Relaxed surfaces of Ba2N (R-3m)

Miller indices refer to the conventional cell with roughly a = 4.0 Å, c = 22.4 Å. A slab's termination, or an adsorbate's site, needn't be the most stable one. Unless it was free, the lattice is the bulk crystal's, which may come from another functional.

A (0 1 -1 11) slab (24 Ba and 12 N atoms), relaxed in r2SCAN+rVV10:
36
Lattice="3.9797 0 0 1.9898 14.7403 0 0 0 39.0526" pbc="T T F"
Ba 3.98 4.562 9.612
Ba 1.99 0.659 9.818
N 1.99 3.119 10.513
Ba 1.99 12.037 11.297
N 3.98 0.012 11.646
Ba 3.98 2.672 12.339
Ba 3.98 8.882 13.086
N 3.98 11.655 13.096
Ba 3.98 14.347 13.464
N 1.99 8.756 14.943
Ba 1.99 11.411 15.024
Ba 1.99 6.04 15.087
Ba 3.98 3.185 16.922
Ba 3.98 8.603 16.911
N 3.98 5.931 16.956
Ba 1.99 0.175 18.458
N 1.99 2.942 18.756
Ba 1.99 5.704 18.863
Ba 1.99 11.857 20.19
N 1.99 14.618 20.296
Ba 3.98 2.646 20.594
Ba 3.98 8.958 22.142
N 3.98 11.63 22.096
Ba 3.98 14.376 22.131
Ba 1.99 6.15 24.029
Ba 1.99 11.52 23.965
N 1.99 8.804 24.11
Ba 3.98 3.214 25.589
N 3.98 5.905 25.956
Ba 3.98 8.679 25.967
Ba 1.99 0.148 26.714
N 1.99 2.808 27.406
Ba 1.99 5.523 27.756
N 1.99 14.442 28.539
Ba 3.98 2.161 29.234
Ba 3.98 12.999 29.44

A (01-18) slab (20 Ba and 10 N atoms), relaxed in r2SCAN+rVV10:
30
Lattice="3.9797 0 0 0 11.9183 0 0 0 39.3084" pbc="T T F"
Ba 0 5.336 9.101
Ba 1.99 1.584 10.073
N 1.99 4.137 10.289
N 0 1.314 11.972
Ba 0 4.051 12.17
Ba 0 10.467 12.167
Ba 1.99 1.245 13.844
N 1.99 10.485 14.023
Ba 1.99 7.803 14.492
Ba 0 10.58 15.986
N 0 7.945 16.367
Ba 0 5.209 16.742
Ba 1.99 7.99 18.282
N 1.99 5.269 18.605
Ba 1.99 2.514 18.829
Ba 0 5.293 20.479
N 0 2.538 20.703
Ba 0 11.735 21.027
Ba 1.99 2.598 22.567
N 1.99 11.78 22.942
Ba 1.99 9.145 23.323
Ba 0 0.003 24.817
N 0 9.24 25.285
Ba 0 6.562 25.465
Ba 1.99 3.756 27.138
Ba 1.99 9.258 27.142
N 1.99 6.493 27.336
N 0 3.67 29.02
Ba 0 6.223 29.236
Ba 1.99 2.471 30.207

A (01-15) slab (12 Ba and 6 N atoms), relaxed in r2SCAN+rVV10:
18
Lattice="3.9797 0 0 1.9898 9.517 0 0 0 33.1696" pbc="T T F"
Ba 3.98 5.823 8.267
N 1.99 5.275 9.832
Ba 1.99 2.815 10.562
Ba 3.98 5.91 11.642
N 3.98 3.277 12.427
Ba 3.98 0.706 13.393
Ba 1.99 3.756 14.246
N 1.99 1.191 15.188
Ba 3.98 8.135 16.147
Ba 3.98 1.694 17.023
N 1.99 8.638 17.982
Ba 1.99 6.073 18.924
Ba 3.98 9.123 19.777
N 3.98 6.552 20.743
Ba 3.98 3.919 21.528
Ba 1.99 7.014 22.608
N 1.99 4.554 23.337
Ba 3.98 4.006 24.903

A (02-27) slab (20 Ba and 10 N atoms), relaxed in r2SCAN+rVV10:
30
Lattice="3.9797 0 0 1.9898 17.175 0 0 0 32.9291" pbc="T T F"
Ba 3.98 12.702 8.781
Ba 3.98 6.811 8.968
N 1.99 13.253 10.364
N 1.99 6.169 10.53
Ba 1.99 3.72 11.343
Ba 3.98 14.616 11.747
Ba 1.99 11.361 12.053
Ba 3.98 6.815 12.306
N 3.98 4.256 13.196
N 3.98 12.562 13.575
Ba 3.98 1.69 14.402
Ba 1.99 4.884 14.937
Ba 3.98 10.388 15.175
Ba 1.99 13.545 15.168
N 1.99 2.463 16.126
N 1.99 11.196 16.803
Ba 1.99 0.114 17.761
Ba 3.98 3.272 17.754
Ba 1.99 8.775 17.992
Ba 3.98 11.969 18.527
N 3.98 1.098 19.354
N 3.98 9.403 19.733
Ba 3.98 6.845 20.623
Ba 1.99 2.298 20.876
Ba 1.99 16.218 21.182
Ba 1.99 9.939 21.586
N 1.99 7.491 22.399
N 1.99 0.406 22.565
Ba 3.98 6.848 23.961
Ba 3.98 0.957 24.149

A (02-27) slab (28 Ba and 14 N atoms), relaxed in r2SCAN+rVV10:
42
Lattice="3.9797 0 0 1.9898 17.175 0 0 0 39.0199" pbc="T T F"
Ba 3.98 6.736 8.772
Ba 3.98 12.78 8.9
N 1.99 6.141 10.348
N 1.99 13.277 10.497
Ba 1.99 3.719 11.226
Ba 3.98 14.597 11.924
Ba 3.98 6.834 12.108
Ba 1.99 11.334 12.134
N 3.98 4.304 13.066
N 3.98 12.482 13.682
Ba 3.98 1.85 14.339
Ba 1.99 4.992 14.813
Ba 3.98 10.199 15.225
Ba 1.99 13.397 15.291
N 1.99 2.619 16.07
N 1.99 10.97 16.864
Ba 1.99 0.252 17.446
Ba 3.98 3.422 17.804
Ba 1.99 8.577 18.166
Ba 3.98 11.802 18.524
N 3.98 1.088 19.138
N 3.98 9.344 19.882
Ba 1.99 15.805 20.496
Ba 1.99 1.855 20.854
Ba 3.98 7.01 21.216
Ba 1.99 10.18 21.574
N 3.98 16.637 22.156
N 1.99 7.813 22.949
Ba 3.98 14.21 23.729
Ba 3.98 0.233 23.795
Ba 1.99 5.44 24.207
Ba 3.98 8.582 24.681
N 1.99 15.125 25.338
N 3.98 6.127 25.954
Ba 3.98 3.597 26.912
Ba 3.98 16.273 26.886
Ba 1.99 13.01 27.096
Ba 1.99 6.712 27.794
N 3.98 14.33 28.523
N 1.99 4.291 28.672
Ba 1.99 14.826 30.12
Ba 3.98 3.696 30.248

A (1 1 -2 15) slab (20 Ba and 10 N atoms), relaxed in r2SCAN+rVV10:
30
Lattice="6.893 0 0 -1.1488 12.5126 0 0 0 29.0289" pbc="T T F"
Ba 0.104 4.151 8.104
Ba 3.371 2.12 9.095
N 2.065 4.155 9.568
Ba 3.931 5.711 10.01
N 5.539 3.314 10.212
Ba -0.001 0.779 10.322
N 2.295 1.038 11.518
Ba 2.324 11.3 11.455
Ba 0.666 4.287 11.65
Ba 4.292 2.436 12.533
N 4.555 12.344 12.557
Ba 5.767 9.85 12.697
Ba 1.104 0.683 13.817
N 1.118 10.648 13.929
Ba 2.338 8.235 14.078
Ba 3.406 11.753 14.951
N 4.626 9.34 15.1
Ba 5.789 6.793 15.212
Ba -0.023 10.138 16.332
Ba 2.601 5.04 16.496
N 1.189 7.644 16.472
Ba 6.227 3.188 17.378
N 4.598 6.437 17.511
Ba 3.42 8.688 17.574
Ba 0.001 6.696 18.707
N 1.354 4.161 18.817
Ba 2.962 1.764 19.019
N 4.828 3.321 19.461
Ba 3.522 5.356 19.934
Ba -0.104 3.325 20.925

A (1 1 -2 15) slab (30 Ba and 15 N atoms), relaxed in r2SCAN+rVV10:
45
Lattice="6.893 0 0 -1.1488 12.5126 0 0 0 35.0623" pbc="T T F"
Ba -0.118 4.116 8.224
Ba 3.376 2.352 9.104
N 2 4.46 9.449
Ba 3.146 6.536 9.586
Ba 0.03 0.467 10.218
N 5.803 2.712 10.191
N 2.283 1.326 11.499
Ba 2.299 11.459 11.485
Ba 0.863 3.938 11.638
Ba 4.478 2.438 12.494
N 4.567 12.249 12.646
Ba 5.734 9.818 12.703
Ba 1.088 0.721 13.823
N 1.109 10.75 13.876
Ba 2.285 8.305 13.981
Ba 3.425 11.726 15.029
N 4.595 9.204 15.106
Ba 5.717 6.719 15.163
N 1.14 7.639 16.349
Ba -0.027 10.132 16.294
Ba 2.293 5.132 16.351
Ba 5.757 3.526 17.531
N 4.595 6.039 17.531
Ba 3.434 8.551 17.532
N 1.158 4.439 18.713
Ba 0.005 6.945 18.712
Ba 2.325 1.946 18.768
Ba 3.474 5.359 19.9
Ba 5.766 0.351 20.034
N 4.596 2.873 19.957
Ba 0.013 3.773 21.081
N 1.189 1.328 21.186
Ba 1.209 11.356 21.24
Ba 3.457 2.259 22.359
N 3.475 12.341 22.416
Ba 4.712 9.64 22.568
Ba 1.435 8.139 23.425
Ba -0.001 0.618 23.577
N 0.015 10.751 23.563
Ba 2.268 11.61 24.844
N 3.388 9.365 24.871
Ba 6.045 5.541 25.476
N 0.298 7.618 25.613
Ba 5.814 9.726 25.958
Ba 2.416 7.962 26.839

A (1 2 -3 14) slab (22 Ba and 11 N atoms), relaxed in r2SCAN+rVV10:
33
Lattice="9.7228 0 0 0 10.5293 0 0 0 28.5066" pbc="T T F"
Ba 5.754 0.371 8.396
Ba 3.853 3.831 8.898
Ba 7.311 7.03 9.422
N 5.644 8.71 9.613
Ba 3.303 7.637 9.849
N 4.456 1.652 10.147
Ba 2.201 0.725 10.907
N 3.539 5.205 11.051
Ba 5.687 9.963 11.773
Ba 1.262 4.492 11.964
Ba 4.923 3.186 12.168
N 3.183 9.025 12.286
Ba 0.703 8.254 13.087
N 2.281 2.216 13.18
Ba 4.111 6.698 13.243
Ba 9.598 1.435 14.028
N 1.578 6.017 14.253
Ba 3.281 0.069 14.479
Ba 8.768 5.335 15.264
N 0.875 9.818 15.327
Ba 2.453 3.779 15.419
N 9.695 3.009 16.221
Ba 7.956 8.847 16.338
Ba 1.894 7.541 16.542
Ba 7.191 2.07 16.734
N 9.34 6.828 17.456
Ba 0.955 0.78 17.599
N 8.423 10.382 18.359
Ba 9.576 4.397 18.658
N 7.234 3.324 18.894
Ba 5.568 5.003 19.085
Ba 9.026 8.203 19.609
Ba 7.124 1.134 20.11

A (10-11) slab (30 Ba and 15 N atoms), relaxed in r2SCAN+rVV10:
45
Lattice="3.9797 0 0 -1.9898 23.0233 0 0 0 34.4202" pbc="T T F"
Ba 0 3.191 9.214
Ba 1.99 18.626 9.55
Ba 1.99 10.981 9.919
N 1.99 4.435 10.349
N 0 19.852 10.697
Ba 0 6.257 10.889
N 0 12.231 11.059
Ba 1.99 21.674 11.239
Ba 1.99 14.049 11.573
Ba 1.99 3.584 12.761
Ba 0 18.999 13.111
N 0 5.396 13.489
Ba 0 11.399 13.478
N 1.99 20.794 13.854
N 1.99 13.192 14.207
Ba 1.99 7.026 14.269
Ba 0 22.441 14.634
Ba 0 14.841 14.979
Ba 0 4.382 16.057
Ba 1.99 19.795 16.408
Ba 1.99 12.196 16.759
N 1.99 6.049 16.86
N 0 21.475 17.21
N 0 13.878 17.56
Ba 0 7.732 17.661
Ba 0 0.133 18.012
Ba 1.99 15.546 18.363
Ba 1.99 5.086 19.441
Ba 0 20.51 19.786
N 0 6.736 20.213
Ba 0 12.901 20.151
N 1.99 22.157 20.566
Ba 1.99 8.528 20.942
N 1.99 14.532 20.931
Ba 1.99 0.929 21.309
Ba 0 16.344 21.659
Ba 0 5.879 22.848
Ba 1.99 21.277 23.181
N 1.99 7.697 23.361
Ba 1.99 13.671 23.531
N 1.99 0.075 23.723
N 0 15.493 24.072
Ba 0 8.947 24.501
Ba 0 1.301 24.87
Ba 1.99 16.737 25.207

A (1 1 -2 12) slab (20 Ba and 10 N atoms), relaxed in r2SCAN+rVV10:
30
Lattice="6.893 0 0 2.2977 10.9968 0 0 0 30.3133" pbc="T T F"
Ba 7.153 4.647 8.038
Ba 3.519 2.704 9.249
N 2.245 4.784 9.472
Ba 4.112 6.365 9.782
N 5.702 3.967 10.177
Ba 6.953 1.456 10.602
Ba 7.797 4.922 11.581
N 2.264 2.074 11.854
Ba 5.763 10.785 12.038
Ba 4.414 3.428 12.669
N 5.698 0.976 12.97
Ba 2.314 9.463 13.37
Ba 1.096 1.892 14.189
N 4.579 10.36 14.546
Ba 5.761 7.952 14.84
Ba 4.579 0.554 15.473
N 8.058 9.143 15.767
Ba 2.351 6.614 16.125
Ba 3.43 10.04 16.943
N 4.642 7.53 17.343
Ba 5.925 5.078 17.644
Ba 6.874 8.718 18.275
N 8.076 6.432 18.46
Ba 2.543 3.585 18.732
Ba 3.386 7.051 19.711
N 4.638 4.539 20.136
Ba 6.228 2.142 20.532
N 1.202 3.722 20.841
Ba 6.821 5.802 21.064
Ba 3.186 3.859 22.276

A (1 2 -3 11) slab (30 Ba and 15 N atoms), relaxed in r2SCAN+rVV10:
45
Lattice="9.7228 0 0 4.0724 9.7099 0 0 0 33.5559" pbc="T T F"
Ba 9.897 7.469 8.368
Ba 5.427 1.72 8.899
Ba 9.277 3.167 9.679
N 8.897 5.565 9.662
Ba 6.414 5.591 10.019
N 9.419 9.204 10.183
N 6.359 3.036 10.97
Ba 7.075 9.262 11.224
Ba 9.764 6.66 11.712
Ba 6.711 0.605 12.072
Ba 3.916 3.221 12.241
N 7.162 6.799 12.517
Ba 7.335 4.256 13.336
N 3.898 0.836 13.466
Ba 4.715 6.985 13.464
Ba 1.425 1.079 14.537
N 4.853 4.466 14.506
Ba 8.096 8.108 14.678
Ba 4.949 1.998 15.633
Ba 2.351 4.698 15.609
N 5.593 8.273 15.734
N 2.392 2.259 16.778
Ba 5.765 5.744 16.79
Ba 12.815 8.484 16.766
N 3.264 5.955 17.822
Ba 9.558 2.519 17.923
Ba 6.506 9.53 17.947
Ba 10.484 6.119 18.878
N 9.655 0.052 19.05
Ba 3.36 3.438 19.019
N 10.61 3.681 20.09
Ba 4.142 7.243 20.092
Ba 7.172 0.262 20.22
N 11.418 7.429 21.039
Ba 0.869 1.297 21.315
Ba 7.797 3.912 21.484
Ba 8.816 7.568 21.844
Ba 11.505 4.966 22.332
N 8.149 1.482 22.586
N 9.161 5.024 23.373
Ba 12.166 8.636 23.537
Ba 5.231 1.351 23.877
N 9.684 8.662 23.893
Ba 9.081 2.797 24.657
Ba 8.683 6.758 25.188

A (1 2 -3 17) slab (24 Ba and 12 N atoms), relaxed in r2SCAN+rVV10 with the first 16 atoms held:
36
Lattice="10.5293 0 0 3.7605 10.5862 0 0 0 28.7705" pbc="T T F"
N 1.504 2.411 12.051
Ba 7.521 4.084 12.467
Ba 6.017 10.416 12.569
N 8.273 1.503 12.985
Ba 3.76 3.176 13.401
Ba 12.786 9.507 13.502
N 4.513 0.594 13.918
Ba 10.529 2.268 14.335
Ba 9.025 8.599 14.436
N 4.513 10.272 14.852
Ba 6.769 1.359 15.268
Ba 5.265 7.691 15.37
N 11.281 9.364 15.786
Ba 3.008 0.451 16.202
Ba 12.033 6.782 16.303
N 7.521 8.456 16.72
Ba 10.247 5.441 8.537
Ba 6.732 3.769 9.069
N 1.888 5.213 9.718
Ba 2.976 2.888 9.795
Ba 3.563 6.904 9.783
N 8.982 4.013 10.265
Ba 9.817 1.651 10.635
N 5.358 3.021 11.111
Ba 6.064 0.66 11.6
Ba 11.118 5.012 11.862
Ba 8.436 5.855 16.908
Ba 13.49 10.207 17.17
N 3.668 7.846 17.659
Ba 9.738 9.215 18.135
N 10.572 6.853 18.506
Ba 5.462 3.963 18.987
Ba 6.049 7.978 18.975
N 7.137 5.653 19.052
Ba 12.822 7.097 19.702
Ba 9.307 5.425 20.233

A (12-38) slab (30 Ba and 15 N atoms), relaxed in r2SCAN+rVV10:
45
Lattice="8.871 0 0 -3.5707 9.9053 0 0 0 34.4118" pbc="T T F"
Ba 5.93 2.242 8.118
Ba 3.146 4.986 8.966
Ba 5.001 8.588 9.368
N 6.736 0.306 9.474
N 4.818 3.413 10.108
Ba 1.405 8.604 10.207
N 3.347 6.774 10.896
Ba 7.009 1.853 11.386
Ba 3.247 1.932 11.506
Ba 5.349 5.241 11.859
N 5.14 0.257 12.647
Ba 1.608 5.332 12.579
Ba 3.501 8.461 13.269
N 3.358 3.646 13.656
Ba -0.25 8.712 13.884
Ba 5.255 1.966 14.698
N 1.728 6.976 14.739
Ba 1.557 2.185 15.072
Ba 3.623 5.299 15.732
N 3.443 0.457 16.101
Ba -0.111 5.525 16.158
Ba 1.833 8.654 16.945
N 1.73 3.821 17.206
Ba -1.945 8.894 17.467
Ba 3.571 2.118 18.254
N 0.016 7.185 18.311
Ba -0.164 2.343 18.68
Ba 1.902 5.458 19.34
N 1.731 0.666 19.673
Ba -1.796 5.676 19.713
Ba 0.139 8.836 20.528
N 0.101 3.996 20.756
Ba 5.259 9.087 21.143
Ba 1.851 2.311 21.832
N -1.681 7.386 21.764
Ba 6.981 2.401 22.553
Ba 0.212 5.71 22.906
Ba 5.321 5.789 23.026
N 0.112 0.869 23.515
Ba -1.517 8.944 24.205
N -1.359 4.23 24.303
N 5.594 7.336 24.938
Ba 3.758 8.96 25.044
Ba 0.313 2.657 25.445
Ba 6.4 5.401 26.293
